Relaxed structures: P-3m1 CaZn2P2(0001) on F-43m BAs(111)B

3 cells of CaZn2P2(0001) on 4 of BAs(111)B, with [01-10] along [10-1]; the film is strained by −2.5% and −2.5% in the plane and +1.6% along its normal. The learned potential PET-MAD placed the film on the substrate, for up to three pairs of terminations. DFT then relaxed up to 6 Å on each side of the interface, with the rest of the substrate held and the rest of the film rigid, and the same atoms of each slab alone.

The interface (32 As, 32 B, 12 Ca, 24 P and 24 Zn atoms), relaxed in r2SCAN+rVV10:
124
Lattice="6.7606 0 0 -3.3803 5.8548 0 0 0 61.44" pbc="T T F"
B 1.694 1.057 6.763
B 0.07 3.866 6.762
B 3.316 3.871 6.765
As -0.113 1.885 6.906
As 3.495 1.893 6.903
As 1.692 5.016 6.904
As -1.687 4.883 6.965
B -0.004 1.949 9.053
B 3.39 1.949 9.054
B -1.687 4.881 9.11
B 1.693 4.89 9.053
As 1.693 2.931 9.745
As -0.001 0.005 9.759
As 3.387 0.005 9.759
As -1.688 2.926 9.759
B 0 0 11.816
B 3.38 0 11.816
B -1.69 2.927 11.816
B 1.69 2.927 11.816
As 1.69 0.976 12.507
As 5.07 0.976 12.507
As 0 3.903 12.507
As 3.38 3.903 12.507
B 1.69 0.976 14.576
B 5.07 0.976 14.576
B 0 3.903 14.576
B 3.38 3.903 14.576
As 0 1.952 15.267
As 3.38 1.952 15.267
As -1.69 4.879 15.267
As 1.69 4.879 15.267
B 0 1.952 17.337
B 3.38 1.952 17.337
B -1.69 4.879 17.337
B 1.69 4.879 17.337
As 0 0 18.026
As 3.38 0 18.026
As -1.69 2.927 18.026
As 1.69 2.927 18.026
B 0 0 20.096
B 3.38 0 20.096
B -1.69 2.927 20.096
B 1.69 2.927 20.096
As 1.69 0.976 20.787
As 5.07 0.976 20.787
As 0 3.903 20.787
As 3.38 3.903 20.787
B 1.692 0.973 22.854
B 5.07 0.976 22.851
B -0.004 3.902 22.854
B 3.381 3.907 22.854
As 0 1.947 23.539
As 3.384 1.954 23.538
As -1.69 4.879 23.55
As 1.686 4.881 23.539
B -0.027 1.927 25.608
B 3.414 1.941 25.607
B -1.691 4.879 25.615
B 1.682 4.913 25.607
As 1.69 2.927 26.214
As 3.366 0.005 26.34
As -1.679 2.938 26.341
As 3.383 5.839 26.341
B 1.691 2.928 28.179
Zn 3.34 0.067 28.759
Zn -1.613 2.933 28.759
Zn 3.346 5.783 28.76
P 1.696 2.93 29.875
P 5.074 0.977 29.993
P -1.687 4.88 30.005
Ca 0.539 0.932 31.76
Ca 4.002 2.927 31.762
Ca 0.542 4.928 31.761
P 2.816 0.986 33.567
P -0.549 2.929 33.567
P 2.816 4.872 33.567
Zn 5.075 0.978 34.298
Zn 1.694 2.929 34.298
Zn -1.686 4.881 34.298
Zn 2.823 0.975 36.091
Zn -0.557 2.927 36.091
Zn 2.823 4.879 36.091
P 5.076 0.976 36.831
P 1.696 2.928 36.831
P -1.684 4.88 36.831
Ca 0.569 0.977 38.642
Ca 3.949 2.928 38.642
Ca 0.569 4.88 38.642
P 2.822 0.978 40.455
P -0.558 2.929 40.455
P 2.822 4.881 40.455
Zn 5.075 0.978 41.194
Zn 1.694 2.929 41.194
Zn -1.686 4.881 41.194
Zn 2.823 0.975 42.986
Zn -0.557 2.927 42.986
Zn 2.823 4.879 42.986
P 5.076 0.976 43.726
P 1.696 2.928 43.726
P -1.684 4.88 43.726
Ca 0.569 0.977 45.538
Ca 3.949 2.928 45.538
Ca 0.569 4.88 45.538
P 2.822 0.978 47.35
P -0.558 2.929 47.35
P 2.822 4.881 47.35
Zn 5.075 0.978 48.089
Zn 1.694 2.929 48.089
Zn -1.686 4.881 48.089
Zn 2.823 0.975 49.882
Zn -0.557 2.927 49.882
Zn 2.823 4.879 49.882
P 5.076 0.976 50.612
P 1.696 2.927 50.612
P -1.685 4.879 50.612
Ca 0.568 0.976 52.406
Ca 3.949 2.927 52.406
Ca 0.568 4.879 52.406
P 2.821 0.974 54.342
P -0.559 2.926 54.342
P 2.821 4.877 54.342
Zn 5.074 0.974 54.73
Zn 1.694 2.926 54.73
Zn -1.686 4.877 54.73

The strained slab of P-3m1 CaZn2P2(0001) alone (12 Ca, 24 P and 24 Zn atoms), relaxed in r2SCAN+rVV10:
60
Lattice="6.7606 0 0 -3.3803 5.8548 0 0 0 38.4" pbc="T T F"
Zn 2.827 0.983 6.556
Zn -0.553 2.934 6.556
Zn 2.827 4.886 6.556
P 5.08 0.983 6.954
P 1.7 2.935 6.954
P -1.68 4.886 6.954
Ca 0.573 0.983 8.871
Ca 3.953 2.934 8.871
Ca 0.573 4.886 8.871
P 2.827 0.983 10.678
P -0.553 2.935 10.678
P 2.827 4.886 10.678
Zn 5.081 0.983 11.409
Zn 1.7 2.935 11.409
Zn -1.68 4.886 11.409
Zn 2.829 0.981 13.202
Zn -0.551 2.932 13.202
Zn 2.829 4.884 13.202
P 5.082 0.982 13.942
P 1.702 2.933 13.942
P -1.678 4.885 13.942
Ca 0.575 0.982 15.753
Ca 3.955 2.934 15.753
Ca 0.575 4.885 15.753
P 2.828 0.983 17.566
P -0.552 2.935 17.566
P 2.828 4.886 17.566
Zn 5.081 0.983 18.305
Zn 1.7 2.935 18.305
Zn -1.68 4.886 18.305
Zn 2.829 0.981 20.097
Zn -0.551 2.932 20.097
Zn 2.829 4.884 20.097
P 5.082 0.982 20.837
P 1.702 2.933 20.837
P -1.678 4.885 20.837
Ca 0.575 0.982 22.649
Ca 3.955 2.934 22.649
Ca 0.575 4.885 22.649
P 2.828 0.983 24.461
P -0.552 2.935 24.461
P 2.828 4.886 24.461
Zn 5.081 0.983 25.2
Zn 1.7 2.935 25.2
Zn -1.68 4.886 25.2
Zn 2.829 0.981 26.993
Zn -0.551 2.932 26.993
Zn 2.829 4.884 26.993
P 5.082 0.981 27.723
P 1.702 2.933 27.723
P -1.679 4.884 27.723
Ca 0.574 0.981 29.517
Ca 3.955 2.933 29.517
Ca 0.574 4.884 29.517
P 2.827 0.979 31.453
P -0.553 2.931 31.453
P 2.827 4.883 31.453
Zn 5.08 0.98 31.841
Zn 1.7 2.931 31.841
Zn -1.68 4.883 31.841

The interface (32 As, 32 B, 12 Ca, 24 P and 24 Zn atoms), relaxed in r2SCAN+rVV10:
124
Lattice="6.7606 0 0 -3.3803 5.8548 0 0 0 64" pbc="T T F"
As -1.663 2.957 7.195
B -0.207 2.083 8.695
B 3.592 2.073 8.683
B -1.673 4.651 8.747
B 1.708 4.896 8.978
As 0.042 0.033 9.207
As 3.377 0.029 9.207
As 1.701 2.927 9.207
As 5.051 2.939 9.841
B 0.003 0.014 11.412
B 3.379 0.015 11.41
B 1.688 2.916 11.429
B 5.073 2.915 11.759
As 1.693 0.97 12.129
As 5.07 0.942 12.19
As 0.022 3.932 12.187
As 3.355 3.919 12.182
B 1.69 0.976 14.244
B 5.07 0.976 14.244
B 0 3.903 14.244
B 3.38 3.903 14.244
As 0 1.952 14.934
As 3.38 1.952 14.934
As -1.69 4.879 14.934
As 1.69 4.879 14.934
B 0 1.952 17.004
B 3.38 1.952 17.004
B -1.69 4.879 17.004
B 1.69 4.879 17.004
As 0 0 17.694
As 3.38 0 17.694
As -1.69 2.927 17.694
As 1.69 2.927 17.694
B 0 0 19.764
B 3.38 0 19.764
B -1.69 2.927 19.764
B 1.69 2.927 19.764
As 1.69 0.976 20.454
As 5.07 0.976 20.454
As 0 3.903 20.454
As 3.38 3.903 20.454
B 1.69 0.976 22.524
B 5.07 0.976 22.524
B 0 3.903 22.524
B 3.38 3.903 22.524
As 0 1.952 23.214
As 3.38 1.952 23.214
As -1.69 4.879 23.214
As 1.69 4.879 23.214
B 3.38 1.95 25.179
B 0.018 1.947 25.332
B -1.705 4.864 25.332
B 1.684 4.897 25.331
As 3.352 0.047 25.977
As 6.759 0 26.017
As 1.746 2.927 25.976
As 5.042 2.878 25.978
B 3.317 0.869 27.886
B 4.345 2.436 27.888
B 2.478 2.543 27.884
B 6.755 0.003 28.073
As 5.075 0.834 28.96
As 1.559 1.039 28.957
As 3.496 3.983 28.961
Zn 4.536 0.043 31.284
Zn 1.146 1.887 31.285
Zn 4.441 3.9 31.286
P -0.006 3.894 31.787
P 3.374 1.943 32.083
P 3.374 5.846 32.125
Ca -1.114 1.987 33.775
Ca 2.2 3.889 33.775
Ca -1.104 5.808 33.774
P 1.124 1.938 35.642
P 4.496 3.896 35.642
P 1.125 5.851 35.642
Zn 3.375 1.943 36.356
Zn -0.005 3.895 36.356
Zn 3.375 5.846 36.356
Zn 1.124 1.941 38.148
Zn 4.504 3.893 38.148
Zn 1.124 5.844 38.148
P 3.377 1.942 38.888
P -0.004 3.893 38.888
P 3.377 5.845 38.888
Ca 5.629 1.942 40.7
Ca 2.249 3.894 40.7
Ca -1.131 5.845 40.7
P 1.122 1.943 42.512
P 4.502 3.895 42.512
P 1.122 5.847 42.512
Zn 3.375 1.943 43.251
Zn -0.005 3.895 43.251
Zn 3.375 5.846 43.251
Zn 1.124 1.941 45.043
Zn 4.504 3.893 45.043
Zn 1.124 5.844 45.043
P 3.377 1.942 45.783
P -0.004 3.893 45.783
P 3.377 5.845 45.783
Ca 5.629 1.942 47.595
Ca 2.249 3.894 47.595
Ca -1.131 5.845 47.595
P 1.122 1.943 49.407
P 4.502 3.895 49.407
P 1.122 5.847 49.407
Zn 3.375 1.943 50.146
Zn -0.005 3.895 50.146
Zn 3.375 5.846 50.146
Zn 1.124 1.941 51.939
Zn 4.504 3.893 51.939
Zn 1.124 5.844 51.939
P 3.376 1.941 52.669
P -0.004 3.893 52.669
P 3.376 5.844 52.669
Ca 5.629 1.941 54.463
Ca 2.249 3.893 54.463
Ca -1.131 5.844 54.463
P 1.121 1.94 56.399
P 4.501 3.891 56.399
P 1.121 5.843 56.399
Zn 3.374 1.94 56.787
Zn -0.006 3.891 56.787
Zn 3.374 5.843 56.787
